Relaxed structures: Fm-3m NiSi2(110) on Fm-3m ScB12(100)

4 cells of NiSi2(110) on 3 of ScB12(100), with [1-10] along [001]; the film is strained by +3.2% and −2.7% in the plane and −0.2% along its normal. The learned potential PET-MAD placed the film on the substrate, for up to three pairs of terminations. DFT then relaxed up to 6 Å on each side of the interface, with the rest of the substrate held and the rest of the film rigid, and the same atoms of each slab alone.

The interface (108 B, 28 Ni, 9 Sc and 56 Si atoms), relaxed in r2SCAN+rVV10:
201
Lattice="5.2314 5.2314 0 -10.4628 5.2314 0 0 0 36" pbc="T T F"
B -0.286 1.535 6.514
B -6.767 5.518 6.517
B -1.536 5.518 6.517
B 3.696 5.518 6.517
B -5.518 6.767 6.514
B -0.286 6.767 6.514
B -5.311 3.167 6.776
B -0.079 3.167 6.776
B -8.399 5.311 6.774
B -3.168 5.311 6.774
B 2.064 5.311 6.774
B -5.311 8.398 6.776
Sc -2.551 2.552 6.888
Sc -7.783 7.783 6.888
Sc -2.551 7.783 6.888
B -4.23 4.228 7.612
B 1.001 4.228 7.612
B -4.23 9.46 7.612
B -6.137 4.305 7.728
B -0.906 4.305 7.728
B -9.536 6.141 7.723
B -4.304 6.14 7.723
B 0.927 6.14 7.723
B -6.137 9.537 7.728
B -0.81 0.813 8.002
B -6.041 6.045 8.002
B -0.81 6.044 8.002
B -6.94 3.47 9.02
B -3.477 3.478 8.965
B -1.708 3.47 9.02
B 1.755 3.478 8.965
B -8.701 6.94 9.018
B -3.47 6.94 9.018
B 1.762 6.94 9.018
B -6.94 8.702 9.02
B -3.477 8.709 8.965
B -1.68 1.68 9.173
B -6.912 6.912 9.173
B -1.68 6.911 9.173
B -4.354 2.649 10.271
B 0.877 2.649 10.271
B -0.813 2.675 10.31
B -7.881 4.355 10.272
B -2.65 4.354 10.272
B 2.581 4.354 10.272
Sc -5.226 5.222 10.297
Sc 0.006 5.222 10.297
B -7.909 6.044 10.31
B -2.677 6.044 10.31
B 2.554 6.044 10.31
B -6.045 7.907 10.31
B -4.354 7.881 10.271
B -0.813 7.907 10.31
Sc -5.226 10.454 10.297
B -1.73 1.73 11.541
B 1.73 1.73 11.541
B -6.961 3.502 11.541
B -3.502 3.502 11.541
B -1.73 3.502 11.541
B 1.73 3.502 11.541
B 3.502 3.502 11.541
B -6.961 6.961 11.541
B -3.502 6.961 11.541
B -1.73 6.961 11.541
B 1.73 6.961 11.541
B -3.502 8.733 11.541
B -0.84 0.829 12.651
B -4.399 4.382 12.688
B -0.873 4.381 12.665
B -6.06 6.102 12.713
B 0.871 6.122 12.736
B -4.367 9.634 12.728
B 0.902 0.963 12.791
B -6.164 4.321 12.801
B 0.895 4.309 12.824
B -4.29 6.143 12.782
B -0.912 6.129 12.78
B -6.154 9.538 12.805
Sc -2.655 2.601 13.834
Sc -7.794 7.822 13.848
Sc -2.652 7.894 13.84
B -0.141 1.786 13.982
B -5.214 3.476 14.01
B -0.231 3.482 13.98
B -1.753 5.056 13.984
B -3.447 5.151 13.985
B -8.677 5.311 13.998
B -6.986 5.288 14.009
B 1.764 5.316 13.991
B 3.48 5.31 13.999
B -5.165 7.019 14.004
B 0.042 7 14.001
B -5.195 8.704 14.008
B 0.975 4.17 15.04
B -1.065 6.216 15.093
B -4.2 4.197 15.238
B -6.225 6.325 15.207
B -4.147 9.477 15.192
B -1.044 1.04 15.266
B 0.691 0.735 15.389
B -0.72 4.523 15.444
B -5.874 4.624 15.404
B -4.511 5.935 15.4
B 0.62 5.861 15.372
B -5.854 9.824 15.392
B 1.918 3.321 16.241
B -1.918 7.168 16.267
B -7.169 7.351 16.303
B -3.118 8.543 16.296
B -2.075 1.904 16.379
B -3.332 3.168 16.357
B -6.591 3.621 16.527
B 3.6 3.88 16.512
B -8.811 6.838 16.522
B -3.635 6.9 16.529
B -1.648 3.598 16.617
B 1.394 6.641 16.68
Si 2.002 4.952 17.664
Si -0.283 7.247 17.696
Si -0.885 2.398 18.164
Si -2.859 4.372 18.152
Si -9.371 5.706 18.188
Si -4.777 6.356 18.198
Ni 1.333 2.789 18.25
Si -7.627 3.873 18.259
Ni -5.302 4.168 18.275
Ni 4.138 5.179 18.27
Ni -2.462 6.59 18.26
Si -6.619 8.085 18.257
Si -4.245 3.052 19.964
Si 0.39 3.75 20.04
Si -1.501 5.65 20.044
Si 3.019 6.238 19.963
Ni -1.94 3.321 20.057
Si -6.079 5.08 20.149
Ni 0.743 6.001 20.128
Si -8.079 7.099 20.058
Si -3.394 7.635 20.059
Si -5.408 9.646 20.144
Ni -8.369 4.809 20.173
Ni -5.682 7.354 20.177
Si -0.909 2.442 21.909
Si -2.823 4.346 21.91
Si 1.736 5.066 21.931
Si -0.203 6.986 21.931
Ni 1.408 2.771 21.962
Si -7.395 3.743 21.957
Ni -5.105 4.042 21.982
Ni 4.018 5.386 21.981
Si -9.392 5.72 21.993
Si -4.766 6.333 21.993
Ni -2.493 6.668 21.968
Si -6.752 8.324 21.956
Si -2.161 1.108 23.834
Si -4.152 3.098 23.833
Ni -1.848 3.41 23.833
Si 0.454 3.723 23.834
Ni -8.387 4.718 23.833
Si -6.085 5.031 23.834
Si -1.536 5.714 23.833
Ni 0.767 6.026 23.833
Si -8.075 7.022 23.833
Ni -5.772 7.333 23.833
Si -3.469 7.647 23.834
Si -5.459 9.638 23.833
Si -0.867 2.43 25.705
Ni 1.422 2.756 25.711
Si -7.406 3.738 25.705
Ni -5.117 4.064 25.711
Si -2.827 4.391 25.706
Si 1.749 5.046 25.705
Ni 4.038 5.372 25.711
Si -9.366 5.698 25.706
Si -4.79 6.354 25.705
Ni -2.501 6.68 25.711
Si -0.211 7.006 25.706
Si -6.75 8.314 25.706
Ni -1.847 3.411 27.493
Ni -8.386 4.719 27.493
Ni 0.769 6.027 27.493
Ni -5.77 7.335 27.493
Si -4.143 3.094 27.648
Si -1.527 5.709 27.648
Si -8.067 7.017 27.648
Si -5.451 9.633 27.648
Si -2.165 1.116 27.65
Si 0.451 3.731 27.65
Si -6.088 5.039 27.65
Si -3.473 7.655 27.65
Ni 1.427 2.759 29.427
Ni -5.112 4.067 29.427
Ni 4.043 5.375 29.427
Ni -2.497 6.683 29.427
Si -0.947 2.517 29.537
Si -7.486 3.825 29.537
Si -2.74 4.311 29.536
Si 1.669 5.132 29.537
Si -9.28 5.619 29.536
Si -4.87 6.44 29.537
Si -0.125 6.927 29.536
Si -6.664 8.235 29.536

The strained slab of Fm-3m NiSi2(110) alone (28 Ni and 56 Si atoms), relaxed in r2SCAN+rVV10:
84
Lattice="5.2314 5.2314 0 -10.4628 5.2314 0 0 0 25.6" pbc="T T F"
Si -0.966 2.488 7.125
Si -7.505 3.796 7.125
Si -2.76 4.297 7.125
Si 1.65 5.104 7.125
Si -9.299 5.605 7.125
Si -4.889 6.412 7.126
Si -0.144 6.913 7.125
Si -6.683 8.221 7.125
Ni 1.407 2.739 7.197
Ni -5.132 4.047 7.197
Ni 4.023 5.355 7.197
Ni -2.516 6.662 7.197
Si -2.183 1.096 8.984
Si -4.161 3.073 8.985
Si 0.433 3.711 8.984
Si -6.106 5.019 8.985
Si -1.545 5.689 8.985
Si -8.084 6.997 8.985
Si -3.491 7.635 8.984
Si -5.468 9.613 8.985
Ni -1.864 3.392 9.141
Ni -8.403 4.7 9.141
Ni 0.752 6.008 9.141
Ni -5.788 7.316 9.141
Si -0.883 2.415 10.931
Ni 1.405 2.738 10.909
Si -7.423 3.723 10.931
Ni -5.135 4.045 10.909
Si -2.846 4.368 10.931
Si 1.732 5.03 10.931
Ni 4.021 5.353 10.909
Si -9.385 5.676 10.931
Si -4.807 6.338 10.931
Ni -2.519 6.661 10.909
Si -0.23 6.984 10.931
Si -6.769 8.292 10.931
Si -4.169 3.079 12.803
Ni -1.865 3.39 12.803
Si 0.437 3.704 12.804
Ni -8.405 4.698 12.803
Si -6.102 5.011 12.804
Si -1.553 5.694 12.803
Ni 0.75 6.006 12.803
Si 3.053 6.319 12.804
Si -8.092 7.002 12.803
Ni -5.789 7.314 12.803
Si -3.486 7.627 12.804
Si -5.476 9.618 12.803
Si -0.884 2.411 14.675
Ni 1.405 2.737 14.681
Si -7.423 3.719 14.675
Ni -5.134 4.044 14.681
Si -2.844 4.371 14.675
Si 1.732 5.026 14.675
Ni 4.021 5.352 14.681
Si -9.383 5.679 14.675
Si -4.807 6.334 14.675
Ni -2.518 6.66 14.681
Si -0.228 6.986 14.675
Si -6.767 8.294 14.675
Ni -1.864 3.391 16.463
Ni -8.403 4.699 16.463
Ni 0.752 6.007 16.463
Ni -5.787 7.315 16.463
Si -2.182 1.096 16.62
Si -4.16 3.074 16.617
Si 0.434 3.711 16.62
Si -6.105 5.019 16.62
Si -1.544 5.69 16.617
Si -8.084 6.997 16.617
Si -3.49 7.635 16.62
Si -5.468 9.613 16.617
Ni 1.41 2.74 18.396
Ni -5.129 4.048 18.396
Ni 4.026 5.355 18.396
Ni -2.514 6.663 18.396
Si -0.964 2.497 18.507
Si -7.503 3.805 18.507
Si -2.757 4.291 18.506
Si 1.652 5.113 18.507
Si -9.297 5.599 18.506
Si -4.887 6.42 18.507
Si -0.142 6.907 18.506
Si -6.681 8.215 18.506

The interface (108 B, 28 Ni, 9 Sc and 56 Si atoms), relaxed in r2SCAN+rVV10:
201
Lattice="5.2314 5.2314 0 -10.4628 5.2314 0 0 0 36" pbc="T T F"
B -6.221 4.23 6.579
B -0.99 4.23 6.579
B -9.46 6.223 6.583
B -4.228 6.223 6.583
B 1.003 6.223 6.583
B -6.221 9.461 6.579
B -0.583 0.58 6.678
B -4.647 4.646 6.651
B 0.585 4.646 6.651
B -5.814 5.811 6.678
B -0.583 5.811 6.678
B -4.647 9.878 6.651
B -3.256 1.967 7.407
B -1.966 3.26 7.406
B -8.488 7.198 7.407
B -3.256 7.198 7.407
B -7.198 8.491 7.406
B -1.966 8.491 7.406
B -3.641 3.64 7.621
B 1.591 3.64 7.621
B -3.641 8.871 7.621
B -1.581 1.583 7.657
B -6.812 6.814 7.657
B -1.581 6.814 7.657
B -4.374 2.583 8.822
B 0.857 2.583 8.822
B -0.845 2.667 8.824
B -7.819 4.377 8.823
B -2.588 4.377 8.823
B 2.644 4.377 8.823
B -7.901 6.077 8.824
B -2.67 6.077 8.824
B 2.562 6.077 8.824
B -4.374 7.814 8.822
B -6.076 7.898 8.824
B -0.845 7.898 8.824
Sc -5.229 5.222 9.055
Sc 0.003 5.222 9.055
Sc -5.228 10.453 9.055
B -1.742 1.743 10.079
B 1.714 1.714 10.082
B -6.944 3.518 10.081
B -3.479 3.48 10.1
B -1.713 3.518 10.081
B 1.753 3.48 10.1
B 3.518 3.518 10.081
B -3.517 6.945 10.082
B 1.715 6.945 10.082
B -6.973 6.974 10.079
B -1.741 6.974 10.079
B -3.479 8.711 10.1
B -0.886 0.886 11.292
B 0.886 0.886 11.292
B -6.117 4.345 11.292
B -4.345 4.345 11.292
B -0.886 4.345 11.292
B 0.886 4.345 11.292
B 4.345 4.345 11.292
B -6.117 6.117 11.292
B -4.345 6.117 11.292
B -0.886 6.117 11.292
B 0.886 6.117 11.292
B -4.345 9.577 11.292
Sc 2.61 2.621 12.501
B -0.045 3.447 12.531
B -7.015 5.188 12.535
B -1.777 5.225 12.543
B 1.781 5.274 12.531
B -5.185 7.017 12.535
B 0.007 7.011 12.541
B -0.051 1.757 12.572
B -5.228 3.465 12.554
B -8.712 5.178 12.576
B -3.468 5.228 12.556
B 3.477 5.284 12.572
Sc -2.619 7.855 12.612
B -5.18 8.708 12.576
Sc -2.62 2.614 12.65
B 0.927 4.303 13.703
B -6.172 6.173 13.704
B 0.82 0.827 13.846
B -4.308 4.305 13.813
B -6.092 4.382 13.836
B -0.862 4.372 13.823
B 4.406 4.41 13.846
B -4.386 6.091 13.838
B 0.857 6.095 13.822
B -0.935 6.168 13.77
B -0.938 0.941 13.887
B -4.297 9.525 13.894
B 1.829 3.405 14.796
B -7.073 7.071 14.803
B -1.824 7.056 14.948
B -3.458 3.457 15.044
B 1.646 1.663 15.053
B -1.662 3.529 15.088
B -6.927 3.582 15.105
B 3.568 3.584 15.054
B -3.583 6.927 15.109
B 1.702 6.894 15.085
B -1.702 1.7 15.264
B -3.538 8.769 15.28
Sc -5.251 5.248 15.938
Sc -0.007 5.24 15.929
Sc 0.001 0.002 16.015
B 1.071 2.863 16.232
B 2.368 4.159 16.238
B -7.623 6.326 16.244
B -6.325 7.621 16.24
B -4.444 2.651 16.268
B -2.656 4.443 16.267
B -2.418 6.127 16.27
B -0.895 7.655 16.271
B -0.672 2.809 16.364
B -7.656 4.574 16.378
B 2.42 5.905 16.366
B -4.578 7.654 16.38
Ni 2.596 2.635 17.876
Si -6.378 3.686 18.026
Ni -3.91 3.914 18.018
Si -3.688 6.371 18.022
Si 0.195 2.203 18.13
Si -1.564 4.123 18.061
Si 3.031 5.034 18.126
Si -8.29 5.461 18.129
Ni -1.364 6.593 18.101
Si 1.116 6.796 18.062
Si -5.461 8.287 18.135
Ni -0.014 0.013 18.559
Si -2.979 2.978 19.942
Si 1.658 3.569 19.88
Si -4.864 4.857 19.936
Si -6.926 6.927 19.88
Ni -0.653 3.321 20.04
Ni -7.172 4.62 20.029
Si -0.399 5.635 19.968
Ni 1.914 5.879 20.035
Ni -4.617 7.167 20.034
Si -2.299 7.53 19.965
Si -1.046 1.044 20.192
Si -4.212 9.441 20.189
Si 0.304 2.335 21.902
Ni 2.597 2.633 21.858
Si -6.215 3.645 21.886
Ni -3.908 3.905 21.891
Si -1.631 4.283 21.893
Si 2.898 4.929 21.902
Si -8.158 5.565 21.899
Si -3.639 6.213 21.889
Ni -1.36 6.592 21.903
Si 0.949 6.853 21.891
Si -5.57 8.153 21.9
Ni -0.014 0.012 21.988
Si -0.984 0.982 23.783
Si -2.975 2.973 23.782
Ni -0.671 3.285 23.782
Si 1.631 3.598 23.783
Ni -7.21 4.592 23.782
Si -4.908 4.906 23.783
Si -0.359 5.589 23.782
Ni 1.944 5.9 23.782
Si -6.898 6.897 23.782
Ni -4.595 7.208 23.782
Si -2.292 7.522 23.783
Si -4.282 9.512 23.782
Ni -0.017 0.015 25.66
Si 0.31 2.305 25.654
Ni 2.599 2.631 25.66
Si -6.229 3.613 25.654
Ni -3.94 3.939 25.66
Si -1.65 4.265 25.654
Si 2.926 4.921 25.654
Si -8.189 5.573 25.654
Si -3.613 6.229 25.654
Ni -1.324 6.555 25.66
Si 0.966 6.881 25.654
Si -5.573 8.189 25.654
Ni -0.669 3.286 27.442
Ni -7.209 4.594 27.442
Ni 1.946 5.901 27.442
Ni -4.593 7.209 27.442
Si -0.988 0.99 27.599
Si -2.966 2.969 27.596
Si 1.628 3.606 27.599
Si -4.911 4.914 27.599
Si -0.35 5.584 27.596
Si -6.89 6.892 27.596
Si -2.296 7.53 27.599
Si -4.274 9.508 27.596
Ni -0.012 0.018 29.375
Ni 2.604 2.634 29.375
Ni -3.935 3.942 29.375
Ni -1.32 6.558 29.375
Si 0.23 2.391 29.486
Si -6.309 3.699 29.486
Si -1.563 4.186 29.485
Si 2.846 5.007 29.486
Si -8.103 5.494 29.485
Si -3.693 6.315 29.486
Si 1.052 6.802 29.485
Si -5.487 8.11 29.485
